Relaxed structures from a DFT study of a Si vacancy near the interface of HfO2/SiO2 on Si0.75Ge0.25(001) strained to Si

They can include metastable forms and reference structures, such as a clean host or a free molecule. Learned potentials proposed many of the starting structures, and made any amorphous part.

A periodic cell (Ge22H4Hf33O130Si99), relaxed in r2SCAN:
288
Lattice="10.8885 0 0 0 10.8885 0 1.0626 -0.3853 38.1647" pbc="T T T"
O 2.79 2.758 0.092
O 8.251 8.129 0.135
Si 4.003 3.847 0.232
Si 9.427 9.254 0.206
Si 1.545 1.736 0.33
Si 1.945 7.04 0.296
Si 4.008 9.379 0.288
Si 7.152 6.966 0.4
Si 7.453 1.785 0.49
Si 9.084 3.557 0.492
Si 0.183 8.114 1.503
Ge 2.764 0.043 1.551
Si 8.457 0.033 1.64
Si 5.621 2.752 1.612
Si 3.012 5.49 1.643
Ge 5.525 8.159 1.628
Ge 8.236 5.371 1.74
Ge 10.895 2.734 1.765
Si 4.231 1.364 2.941
Ge 1.489 4.198 2.996
Si 9.737 6.772 2.961
Si 1.45 9.505 2.973
Ge 6.952 9.597 2.967
Si 6.846 4.073 3.145
Si 4.266 6.793 3.115
Si 9.699 1.28 3.181
Ge 8.327 8.138 4.346
Si 5.542 0.025 4.372
Ge 2.861 2.721 4.354
Si 8.273 2.693 4.439
Si 0.124 5.489 4.432
Si 2.837 8.184 4.374
Si 5.57 5.454 4.522
Si 0.183 10.824 4.474
Si 6.897 1.343 5.765
Si 1.517 1.354 5.797
Si 4.174 4.085 5.795
Si 9.655 4.086 5.783
Si 1.478 6.838 5.755
Si 6.958 6.817 5.825
Si 4.206 9.542 5.765
Si 9.661 9.495 5.774
Ge 8.272 -0.039 7.142
Si 11.025 2.715 7.148
Si 2.882 0.027 7.169
Ge 5.522 2.69 7.154
Ge 2.803 5.462 7.161
Si 8.319 5.458 7.174
Ge 10.986 8.132 7.18
Si 5.568 8.19 7.159
Si 9.673 1.334 8.494
Ge 6.908 4.097 8.538
Si 4.203 6.827 8.517
Si 4.197 1.347 8.607
Si 1.442 4.088 8.561
Si 9.622 6.793 8.605
Si 6.913 9.508 8.584
Ge 1.483 9.56 8.553
Si 10.952 -0.007 9.927
Ge 8.291 2.643 9.896
Si 2.841 2.768 9.919
Si 5.513 5.478 9.89
Si 5.585 -0.005 9.959
Si 10.974 5.434 9.952
Ge 2.864 8.164 9.969
Si 8.264 8.16 9.981
Si 1.451 1.384 11.184
Si 4.204 4.15 11.321
Si 9.582 4.06 11.258
Si 1.428 6.809 11.322
Si 6.867 6.76 11.286
Si 4.29 9.512 11.339
Si 6.937 1.326 11.38
Si 9.584 9.566 11.377
Ge 2.904 0.113 12.535
Ge 10.909 2.643 12.586
Si 5.73 2.896 12.63
Ge 7.992 5.164 12.65
Si 2.828 5.521 12.687
Si 10.93 8.152 12.679
Ge 5.601 8.098 12.799
Si 8.239 -0.007 12.875
Ge 1.427 4.07 13.898
Si 1.492 9.606 13.886
Si 4.33 1.434 14.036
Si 9.489 6.736 13.974
Si 9.492 1.52 14.173
Si 4.17 6.756 14.209
Ge 6.946 9.445 14.398
O 5.04 5.556 14.986
Si 2.615 2.531 15.181
Si 10.775 5.271 15.194
Si 11.288 0.279 15.321
Si 3.167 8.742 15.343
Si 4.964 10.435 15.365
Si 8.3 3.365 15.468
O 1.56 1.38 15.679
Si 8.202 7.737 15.695
O 9.644 4.256 15.862
Si 6.309 5.183 15.977
O 7.118 6.597 16.138
H 0.65 5.996 16.237
O 3.096 3.305 16.521
O 8.027 2.351 16.728
O 11.128 10.337 16.735
H 5.178 -0.047 16.785
O 2.403 8.694 16.822
O 8.971 8.075 17.116
Si 1.249 9.468 17.686
Si 2.689 3.493 18.072
O 1.162 4.084 18.198
Si 5.539 4.665 18.227
O 10.108 5.958 18.239
Si 7.955 2.684 18.306
Si 9.829 7.546 18.402
O 11.223 8.37 18.448
O 6.535 3.419 18.573
O 3.948 4.411 18.581
O 9.347 3.465 18.678
O 2.784 2.068 18.815
Si 10.598 4.524 18.836
O 2.015 10.409 18.756
O 7.751 1.316 19.094
O 6.048 5.696 19.401
Si 2.136 0.862 19.663
O 9.036 7.777 19.828
O 0.618 1.337 20.039
O 6.774 10.008 20.156
Si 7.664 0.46 20.444
O 10.834 4.715 20.413
O 9.244 0.165 20.734
Si 6.456 5.2 20.908
O 2.99 0.593 21.003
Si 10.498 1.023 21.24
O 7.896 4.531 21.203
Si 9.238 7.991 21.427
O 5.327 4.179 21.522
Hf 6.056 8.759 21.478
O 6.446 6.642 21.678
O 7.139 1.189 21.78
O 3.282 5.744 21.818
O 10.401 8.947 21.824
Hf 9.771 4.452 21.991
O 4.2 8.206 22.042
O 10.098 2.397 22.085
O 9.371 6.561 22.246
O 2.909 3.13 22.298
Si 3.946 4.355 22.32
O 1.6 7.691 22.316
O 7.9 8.552 22.264
O 11.225 0.293 22.492
Si 3.06 7.169 22.532
O 5.457 10.249 22.729
Hf 3.183 1.026 22.922
O 11.344 4.806 23.311
Hf 0.764 9.228 23.308
O 2.666 9.942 23.445
Hf 7.628 6.608 23.502
Hf 6.63 0.83 23.673
O 4.944 1.925 23.721
O 1.666 1.827 23.92
O 3.905 4.577 23.985
O 6.517 4.976 23.98
Hf 10.503 1.539 24.12
O 8.91 4.842 24.11
O 8.466 1.957 24.165
O 3.393 7.186 24.208
O 5.926 7.588 24.205
Hf 1.909 3.833 24.334
Hf 4.495 9.179 24.288
O 11.514 7.813 24.834
Hf 10.477 6.017 24.898
O 10.687 10.594 24.883
O 8.779 7.429 24.953
O 6.272 10.132 25.043
Hf 5.083 5.898 25.141
O 3.765 0.319 25.233
Hf 7.552 3.58 25.172
O 11.043 3.067 25.418
O 1.427 5.466 25.634
O 6.622 1.654 25.689
Hf 4.581 2.177 25.867
O 2.767 3.011 26.065
O 5.633 3.99 26.093
Hf 2.206 7.303 26.177
O 3.76 8.759 26.193
O 6.74 6.255 26.481
O 3.805 6.002 26.668
O 8.651 9.749 26.676
O 9.831 5.973 26.771
Hf 6.872 -0.261 26.906
Hf 8.34 7.565 26.943
Hf 10.568 10.408 26.943
O 1.498 0.764 27.005
O 1.323 9.107 27.032
O 8.035 3.738 27.067
Hf 3.064 10.461 27.068
O 9.961 1.438 27.185
Hf 0.977 2.703 27.312
O 4.728 0.89 27.515
O 6.533 8.809 27.714
Hf 6.544 4.897 28.045
O 1.989 6.89 28.235
O 10.01 7.921 28.183
O 7.299 1.115 28.345
O 10.425 3.893 28.364
Hf 8.912 2.474 28.536
O 2.27 3.772 28.481
O 4.933 3.664 28.618
Hf 3.419 5.448 28.654
O 8.057 6.151 28.705
Hf 9.988 5.832 28.912
O 5.258 6.376 29.006
O 2.802 9.707 29.034
O 10.65 10.316 29.024
Hf 0.866 8.492 29.138
Hf 5.623 1.865 29.354
O 0.943 1.846 29.503
Hf 5.785 8.317 29.54
O 7.324 3.443 29.557
O 5.438 10.476 29.821
O 3.752 1.495 30.051
O 11.099 6.914 30.275
O 9.299 1.859 30.433
Hf 2.372 2.949 30.358
O 2.926 5.094 30.539
O 7.398 8.18 30.519
Hf 10.916 0.468 30.74
Hf 3.638 10.353 30.682
O 9.549 4.648 30.89
O 0.924 9.342 31.047
O 4.428 8.458 31.051
O 5.862 2.49 31.396
Hf 7.941 3.222 31.548
O 1.961 0.838 31.752
O 1.063 3.671 31.807
Si 10.583 4.485 32.111
Si 7.718 8.377 32.09
O 3.506 3.358 32.229
O 7.076 4.906 32.219
Hf 11.169 7.849 32.298
O 9.891 0.069 32.432
O 2.397 7.196 32.414
O 9.177 7.812 32.357
O 7.472 9.926 32.461
Hf 2.52 5.165 32.609
Si 4.839 2.582 32.668
O 7.813 1.681 32.779
O 11.239 5.794 32.782
O 6.505 7.566 32.904
O 3.218 9.817 32.86
O 4.269 1.096 33.038
Si 8.415 0.221 33.071
Si 2.754 0.456 33.144
O 4.722 5.921 33.084
Hf 4.057 7.931 33.115
O 9.753 3.567 33.206
Si 6.371 5.913 33.231
O 5.432 3.304 34.007
O 11.183 8.703 34.092
O 1.915 0.76 34.454
O 2.436 5.164 34.572
O 7.171 5.808 34.65
O 8.256 0.038 34.696
Si 9.963 3.41 34.868
O 3.413 7.575 34.973
O 11.49 2.864 35.207
O 8.77 2.481 35.406
O 9.621 4.888 35.415
O 9.242 7.44 35.394
O 3.47 2.514 35.481
Si 5.095 2.773 35.529
Si 10.74 8.111 35.518
Si 1.936 1.939 35.578
Si 8.47 6.032 35.609
Si 2.428 6.416 35.592
Si 7.787 1.213 35.7
O 6.175 1.539 35.654
O 11.809 6.951 35.872
O 5.416 3.757 36.793
O 10.781 9.177 36.777
O 1.822 1.246 37.038
O 2.818 5.833 37.065
O 7.842 5.953 37.105
O 8.094 0.746 37.207
H 5.723 9.571 37.248
H 10.646 3.609 37.34
O 3.948 7.904 37.98

A periodic cell (Ge22H4Hf33O130Si99, charge +1, net moment 1 μB), relaxed in r2SCAN:
288
Lattice="10.8885 0 0 0 10.8885 0 1.0626 -0.3853 38.1647" pbc="T T T"
O 2.767 2.777 0.107
Si 3.984 3.861 0.234
O 8.23 8.15 0.152
Si 9.411 9.269 0.208
Si 1.522 1.753 0.331
Si 1.926 7.056 0.297
Si 3.982 9.403 0.298
Si 7.136 6.981 0.403
Si 7.432 1.805 0.493
Si 9.059 3.582 0.504
Si 0.162 8.128 1.514
Ge 2.738 0.064 1.567
Si 8.438 0.052 1.642
Si 5.596 2.765 1.622
Si 2.995 5.507 1.647
Ge 5.503 8.178 1.629
Ge 10.872 2.752 1.769
Ge 8.211 5.394 1.762
Si 4.2 1.383 2.96
Ge 1.465 4.22 2.998
Si 9.716 6.797 2.985
Si 1.423 9.525 2.987
Ge 6.928 9.62 2.97
Si 4.245 6.816 3.12
Si 9.674 1.3 3.185
Si 6.813 4.092 3.155
Si 5.517 0.041 4.384
Ge 2.825 2.746 4.371
Si 8.248 2.714 4.441
Si 10.997 5.507 4.45
Si 2.813 8.201 4.384
Ge 8.299 8.169 4.364
Si 0.151 -0.044 4.487
Si 5.539 5.476 4.535
Si 1.467 1.385 5.817
Si 6.874 1.368 5.769
Si 4.131 4.118 5.811
Si 9.627 4.104 5.792
Si 6.935 6.836 5.837
Si 1.464 6.858 5.776
Si 9.631 9.526 5.801
Si 4.183 9.552 5.779
Ge 5.508 2.734 7.144
Ge 8.239 0.002 7.171
Si 2.848 0.052 7.158
Si 10.964 2.739 7.19
Ge 2.769 5.483 7.211
Si 8.308 5.483 7.186
Ge 10.954 8.142 7.193
Si 5.543 8.192 7.183
Ge 6.888 4.139 8.548
Ge 1.45 9.585 8.541
Si 4.174 1.386 8.562
Si 9.592 1.391 8.571
Si 1.363 4.125 8.607
Si 4.206 6.819 8.571
Si 9.607 6.8 8.64
Si 6.9 9.514 8.593
Si 5.552 0.031 9.903
Si 10.903 0.003 9.922
Si 2.828 2.805 9.872
Ge 8.195 2.724 10.007
Si 5.555 5.493 9.971
Ge 2.829 8.182 9.951
Si 8.244 8.159 10.004
Si 10.888 5.441 10.073
Si 1.428 1.42 11.095
Si 4.198 4.12 11.316
Si 1.422 6.849 11.349
Si 4.252 9.573 11.261
Si 6.781 1.367 11.408
Si 6.902 6.797 11.4
Si 9.57 9.556 11.39
Si 9.406 4.14 11.47
Ge 2.818 0.097 12.454
Ge 10.948 2.694 12.506
Si 2.929 5.585 12.634
Ge 5.588 8.258 12.744
Si 8.117 -0.012 12.768
Si 5.386 2.69 12.773
Si 10.958 8.188 12.755
Ge 7.949 5.399 13.079
Ge 1.491 4.156 13.773
Si 9.71 1.2 13.913
Si 1.654 9.537 13.884
Si 4.018 1.275 14.129
Si 9.628 6.815 14.145
Si 4.227 6.877 14.146
Ge 6.948 9.561 14.397
Si 0.449 0.081 15.244
Si 2.356 2.562 15.207
Si 6.06 5.795 15.209
Si 11.019 5.314 15.262
Si 3.261 8.697 15.375
Si 4.955 10.426 15.44
Si 8.269 7.912 15.698
O 0.868 1.742 15.76
Si 9.966 2.459 15.778
O 7.019 6.881 15.948
O 10.191 4.041 15.993
H 1.004 5.981 16.253
O 2.925 3.263 16.526
O 5.473 4.994 16.5
O 11.259 10.265 16.715
H 5.156 -0.007 16.846
O 2.46 8.574 16.825
O 9.048 1.891 16.973
O 8.947 8.09 17.183
O 6.992 3.434 17.716
Si 1.334 9.37 17.706
Si 5.732 4.429 18.011
Si 2.795 3.373 18.133
Si 8.309 2.642 18.241
O 10.224 5.951 18.179
O 1.364 4.125 18.413
Si 9.858 7.518 18.416
O 4.236 4.019 18.537
O 11.252 8.333 18.456
O 2.811 1.898 18.751
O 9.544 3.514 18.837
O 2.097 10.29 18.783
Si 10.769 4.61 18.947
O 7.637 1.574 19.222
O 6.27 5.363 19.229
Si 2.187 0.75 19.693
O 9.058 7.715 19.824
O 0.676 1.255 20.027
O 6.766 10.087 20.132
Si 7.662 0.529 20.454
O 10.922 4.926 20.5
O 9.256 0.215 20.605
Si 6.502 5.153 20.838
O 3.042 0.533 21.028
Si 10.51 1.016 21.211
O 7.926 4.509 21.233
Si 9.254 7.98 21.419
Hf 6.058 8.795 21.447
O 5.339 4.188 21.471
O 6.457 6.649 21.494
O 7.2 1.174 21.844
O 3.294 5.741 21.784
O 10.407 8.959 21.778
O 10.133 2.41 22.025
Hf 9.8 4.453 22.009
O 4.209 8.208 21.986
O 7.898 8.546 22.221
O 2.957 3.108 22.265
Si 3.965 4.354 22.292
O 9.39 6.57 22.257
O 1.611 7.699 22.279
O 11.177 0.279 22.487
Si 3.072 7.171 22.495
O 5.455 10.262 22.729
Hf 3.232 1.027 22.952
O 11.366 4.799 23.319
Hf 0.77 9.221 23.287
Hf 7.623 6.604 23.447
O 2.664 9.937 23.439
Hf 6.65 0.813 23.718
O 4.985 1.941 23.74
O 1.677 1.827 23.884
O 6.526 4.983 23.943
O 3.913 4.585 23.955
Hf 10.517 1.533 24.113
O 8.925 4.825 24.077
O 5.925 7.582 24.126
O 8.488 1.958 24.166
O 3.4 7.192 24.172
Hf 1.929 3.83 24.338
Hf 4.494 9.173 24.272
O 11.511 7.809 24.807
Hf 10.475 6.016 24.885
O 8.75 7.402 24.921
O 10.701 10.595 24.88
Hf 5.091 5.9 25.115
O 6.266 10.111 25.058
O 3.769 0.333 25.206
Hf 7.562 3.581 25.153
O 11.065 3.053 25.412
O 1.428 5.465 25.629
O 6.647 1.643 25.708
Hf 4.602 2.177 25.892
O 2.785 3.006 26.057
O 5.644 3.993 26.052
Hf 2.207 7.299 26.163
O 3.764 8.755 26.17
O 6.729 6.26 26.461
O 3.809 6 26.643
O 8.652 9.742 26.663
O 9.828 5.974 26.753
Hf 6.869 -0.272 26.925
Hf 8.336 7.56 26.927
Hf 10.566 10.405 26.941
O 1.504 0.761 26.996
O 8.039 3.739 27.049
O 1.324 9.101 27.015
Hf 3.062 10.453 27.054
O 9.965 1.436 27.186
Hf 0.978 2.696 27.315
O 4.741 0.856 27.508
O 6.541 8.791 27.719
Hf 6.544 4.894 28.025
O 1.995 6.888 28.22
O 10.014 7.918 28.168
O 7.308 1.107 28.355
O 10.426 3.897 28.354
Hf 8.913 2.478 28.532
O 2.277 3.765 28.474
O 4.944 3.632 28.565
Hf 3.415 5.445 28.639
O 8.054 6.154 28.683
Hf 9.985 5.836 28.905
O 5.258 6.359 28.994
O 2.805 9.705 29.017
O 10.653 10.313 29.018
Hf 0.868 8.49 29.13
Hf 5.63 1.858 29.358
O 0.945 1.846 29.494
O 7.324 3.449 29.549
Hf 5.786 8.301 29.542
O 5.44 10.465 29.818
O 3.756 1.493 30.045
O 11.1 6.917 30.266
O 9.304 1.867 30.428
Hf 2.373 2.946 30.357
O 2.937 5.091 30.526
O 7.396 8.17 30.525
Hf 10.917 0.47 30.736
Hf 3.636 10.348 30.672
O 9.547 4.657 30.883
O 4.422 8.451 31.044
O 0.932 9.344 31.039
O 5.86 2.5 31.393
Hf 7.941 3.231 31.544
O 1.961 0.847 31.747
O 1.062 3.681 31.797
Si 10.583 4.495 32.104
Si 7.719 8.379 32.094
O 3.503 3.361 32.227
O 7.077 4.91 32.224
Hf 11.17 7.857 32.297
O 9.891 0.072 32.427
O 2.397 7.202 32.412
O 9.179 7.816 32.359
O 7.473 9.929 32.46
Hf 2.521 5.172 32.603
Si 4.838 2.59 32.667
O 7.814 1.686 32.772
O 11.239 5.802 32.776
O 6.503 7.571 32.91
O 3.22 9.825 32.852
O 4.27 1.104 33.041
Si 8.415 0.226 33.068
Si 2.756 0.464 33.139
O 4.719 5.927 33.083
Hf 4.057 7.938 33.114
O 9.753 3.577 33.2
Si 6.369 5.918 33.235
O 5.426 3.315 34.008
O 11.181 8.709 34.093
O 1.915 0.768 34.449
O 2.431 5.173 34.569
O 8.255 0.05 34.694
O 7.164 5.813 34.657
Si 9.959 3.421 34.862
O 3.41 7.583 34.973
O 11.483 2.871 35.21
O 8.765 2.494 35.403
O 9.619 4.897 35.414
O 9.236 7.449 35.403
O 3.464 2.521 35.489
Si 5.089 2.781 35.528
Si 10.735 8.118 35.518
Si 1.929 1.945 35.574
Si 8.466 6.038 35.61
Si 2.423 6.425 35.589
Si 7.783 1.226 35.696
O 6.17 1.55 35.655
O 11.805 6.961 35.877
O 5.405 3.762 36.799
O 10.773 9.183 36.782
O 1.81 1.255 37.039
O 2.813 5.848 37.068
O 7.842 5.958 37.113
O 8.086 0.767 37.209
H 5.696 9.603 37.262
H 10.621 3.643 37.355
O 3.92 7.931 37.994

A periodic cell (Ge22H4Hf33O130Si99, charge +1, net moment 1 μB), relaxed in r2SCAN:
288
Lattice="10.8885 0 0 0 10.8885 0 1.0626 -0.3853 38.1647" pbc="T T T"
O 2.865 2.718 0.105
Si 4.066 3.82 0.235
O 8.335 8.085 0.163
Si 9.493 9.228 0.218
Si 1.607 1.709 0.331
Si 2.016 7.02 0.294
Si 4.093 9.351 0.31
Si 7.22 6.935 0.417
Si 7.517 1.761 0.491
Si 9.158 3.528 0.507
Si 0.262 8.09 1.516
Ge 2.837 0.014 1.565
Si 8.524 0.006 1.647
Si 5.693 2.724 1.625
Si 3.081 5.461 1.647
Ge 5.605 8.13 1.657
Ge 0.081 2.702 1.783
Ge 8.311 5.338 1.761
Si 4.314 1.325 2.96
Ge 1.575 4.16 3.011
Si 9.828 6.737 2.981
Si 1.537 9.467 2.994
Ge 7.04 9.562 2.991
Si 4.347 6.75 3.129
Si 9.781 1.238 3.192
Si 6.929 4.028 3.164
Si 5.631 -0.016 4.399
Ge 2.949 2.686 4.378
Si 2.926 8.139 4.397
Ge 8.421 8.105 4.37
Si 8.361 2.645 4.46
Si 0.221 5.45 4.458
Si 5.659 5.413 4.538
Si 0.269 10.785 4.493
Si 1.605 1.312 5.819
Si 7.001 1.285 5.798
Si 4.273 4.045 5.818
Si 9.75 4.037 5.801
Si 1.587 6.787 5.793
Si 7.059 6.768 5.842
Si 4.306 9.486 5.793
Si 9.761 9.455 5.807
Si 2.982 -0.018 7.181
Si 0.221 2.668 7.179
Ge 5.637 2.655 7.169
Ge 2.923 5.414 7.214
Si 8.427 5.413 7.196
Si 5.675 8.124 7.193
Ge 11.082 8.079 7.207
Ge 8.374 10.794 7.201
Si 4.317 1.303 8.601
Si 9.761 1.304 8.556
Si 1.538 4.036 8.589
Ge 7.029 4.05 8.568
Si 9.733 6.73 8.646
Si 4.351 6.754 8.59
Si 7.03 9.407 8.635
Ge 1.589 9.507 8.563
Si 11.057 -0.067 9.943
Si 5.713 -0.047 9.946
Si 2.958 2.713 9.912
Ge 8.394 2.641 9.982
Si 5.678 5.395 9.993
Si 11.083 5.376 10.005
Ge 2.98 8.117 9.981
Si 8.364 8.03 10.072
Si 1.598 1.308 11.165
Si 1.559 6.764 11.346
Si 4.405 9.494 11.309
Si 7.017 1.283 11.402
Si 4.332 4.038 11.353
Si 9.696 4.045 11.375
Si 9.702 9.485 11.387
Si 7.043 6.584 11.492
Ge 3.007 0.042 12.56
Ge 11.114 2.595 12.562
Si 5.657 2.647 12.727
Si 2.973 5.445 12.677
Si 11.081 8.12 12.717
Si 8.352 -0.053 12.828
Ge 5.747 8.134 12.764
Ge 8.303 5.092 13.065
Ge 1.593 4.03 13.913
Si 1.6 9.582 13.893
Si 4.329 1.311 14.129
Si 9.762 1.337 14.084
Si 9.744 6.772 14.107
Si 4.13 6.971 14.091
Ge 7.048 9.491 14.373
Si 8.785 3.203 15.166
Si 2.68 2.493 15.281
Si 11.046 5.268 15.279
Si 0.54 0.199 15.355
Si 3.218 8.813 15.406
Si 5.084 10.395 15.454
Si 8.28 7.816 15.634
Si 5.588 6.141 15.665
O 1.604 1.36 15.78
O 9.943 4.143 15.839
O 7.047 6.717 15.919
O 7.87 2.651 16.404
H 0.954 5.862 16.373
O 3.075 3.324 16.619
O 11.175 10.252 16.741
H 5.328 -0.094 16.869
O 2.457 8.652 16.868
O 4.992 5.526 16.993
O 8.871 8.096 17.133
Si 1.252 9.371 17.731
Si 7.726 2.818 18.04
Si 2.52 3.39 18.146
O 10.001 5.926 18.103
O 6.297 3.583 18.157
O 0.983 3.945 18.186
Si 5.183 4.712 18.402
Si 9.759 7.504 18.374
O 11.194 8.25 18.399
O 9.125 3.5 18.529
O 2.654 1.912 18.749
Si 10.421 4.488 18.757
O 7.453 1.475 18.89
O 3.685 4.295 18.859
O 1.945 10.276 18.866
O 5.86 5.669 19.501
Si 2.038 0.777 19.71
O 8.963 7.738 19.784
O 11.424 1.298 20.045
O 6.635 10.121 20.061
Si 7.48 0.622 20.288
O 10.641 4.726 20.322
O 9.072 0.346 20.531
O 2.908 0.598 21.044
Si 6.369 5.246 20.998
Si 10.335 1.079 21.199
O 7.813 4.578 21.2
Si 9.183 8.032 21.375
Hf 5.997 8.864 21.433
O 5.273 4.194 21.599
O 6.99 1.309 21.665
O 6.387 6.72 21.687
O 10.379 8.982 21.673
O 3.254 5.799 21.803
O 10.007 2.469 22.035
Hf 9.692 4.506 21.987
O 4.156 8.272 22.02
O 9.304 6.629 22.234
O 7.853 8.645 22.187
O 2.834 3.183 22.315
Si 3.872 4.405 22.35
O 1.553 7.739 22.276
O 10.953 0.305 22.483
Si 3.016 7.228 22.509
O 5.39 10.328 22.685
Hf 3.131 1.073 22.956
O 11.279 4.857 23.277
Hf 0.679 9.265 23.253
O 2.564 9.99 23.425
Hf 7.571 6.697 23.507
Hf 6.569 0.922 23.607
O 4.89 2.007 23.71
O 1.552 1.845 23.856
O 3.822 4.643 24.001
O 6.461 5.057 23.957
Hf 10.409 1.567 24.114
O 8.383 2.025 24.098
O 8.848 4.906 24.092
O 3.346 7.25 24.181
O 5.876 7.667 24.213
Hf 1.825 3.863 24.316
Hf 4.439 9.241 24.26
O 11.458 7.86 24.786
Hf 10.421 6.068 24.882
O 8.736 7.498 24.945
O 10.632 10.63 24.879
O 6.221 10.217 24.987
Hf 5.03 5.963 25.134
O 3.703 0.378 25.177
Hf 7.485 3.645 25.156
O 10.984 3.112 25.399
O 1.375 5.516 25.602
O 6.574 1.718 25.654
Hf 4.539 2.231 25.862
O 2.705 3.033 26.026
O 5.575 4.048 26.066
Hf 2.151 7.352 26.147
O 3.713 8.814 26.157
O 6.704 6.293 26.465
O 3.75 6.062 26.65
O 8.6 9.794 26.66
O 9.788 6.021 26.757
Hf 6.816 -0.215 26.866
Hf 8.294 7.615 26.942
Hf 10.518 10.442 26.933
O 1.451 0.802 26.988
O 7.986 3.778 27.046
O 1.276 9.142 27.008
Hf 3.015 10.502 27.047
O 9.917 1.477 27.161
Hf 0.932 2.74 27.299
O 4.691 0.908 27.477
O 6.485 8.851 27.686
Hf 6.506 4.937 28.042
O 1.937 6.927 28.209
O 9.965 7.967 28.174
O 7.257 1.155 28.307
O 10.381 3.931 28.344
Hf 8.869 2.51 28.517
O 2.239 3.812 28.453
O 4.905 3.682 28.591
Hf 3.371 5.497 28.634
O 8.019 6.191 28.699
Hf 9.951 5.871 28.901
O 5.219 6.412 28.983
O 2.771 9.742 29.003
O 10.622 10.355 29.015
Hf 0.83 8.529 29.123
Hf 5.597 1.892 29.346
O 0.92 1.889 29.489
O 7.297 3.483 29.548
Hf 5.762 8.355 29.526
O 5.407 10.507 29.803
O 3.725 1.522 30.03
Hf 2.358 2.987 30.337
O 11.068 6.95 30.26
O 9.269 1.884 30.409
O 2.902 5.128 30.519
O 7.375 8.217 30.509
Hf 10.899 0.505 30.727
Hf 3.603 10.377 30.663
O 9.539 4.668 30.892
O 4.404 8.486 31.031
O 0.92 9.373 31.03
O 5.856 2.504 31.384
Hf 7.93 3.247 31.541
O 1.947 0.866 31.745
O 1.062 3.698 31.799
Si 10.58 4.508 32.109
Si 7.708 8.413 32.078
O 3.513 3.394 32.206
O 7.076 4.927 32.229
O 9.171 7.855 32.343
Hf 11.162 7.878 32.289
O 9.884 0.098 32.417
O 2.394 7.221 32.407
O 7.46 9.961 32.45
Hf 2.518 5.192 32.601
Si 4.834 2.605 32.659
O 7.815 1.714 32.782
O 11.235 5.823 32.77
O 3.207 9.842 32.845
O 6.505 7.595 32.901
O 4.256 1.124 33.027
Si 8.412 0.249 33.063
Si 2.744 0.48 33.134
O 4.726 5.95 33.084
Hf 4.053 7.958 33.106
O 9.771 3.582 33.212
Si 6.376 5.943 33.237
O 5.436 3.312 34.004
O 11.192 8.707 34.096
O 1.922 0.778 34.456
O 2.444 5.177 34.564
O 8.274 0.052 34.687
O 7.18 5.838 34.658
Si 9.985 3.422 34.872
O 3.419 7.594 34.968
O 11.511 2.876 35.227
O 8.799 2.488 35.419
O 9.637 4.897 35.422
O 9.258 7.45 35.413
O 3.492 2.524 35.495
Si 5.119 2.776 35.527
Si 10.76 8.112 35.524
Si 1.958 1.948 35.587
Si 8.486 6.04 35.615
Si 2.446 6.426 35.588
Si 7.815 1.22 35.703
O 6.202 1.546 35.656
O 11.828 6.952 35.882
O 5.455 3.751 36.799
O 10.819 9.171 36.792
O 1.866 1.244 37.049
O 2.858 5.839 37.058
O 7.877 5.946 37.123
O 8.131 0.743 37.209
H 5.819 9.546 37.278
H 10.723 3.594 37.361
O 4.042 7.871 37.995
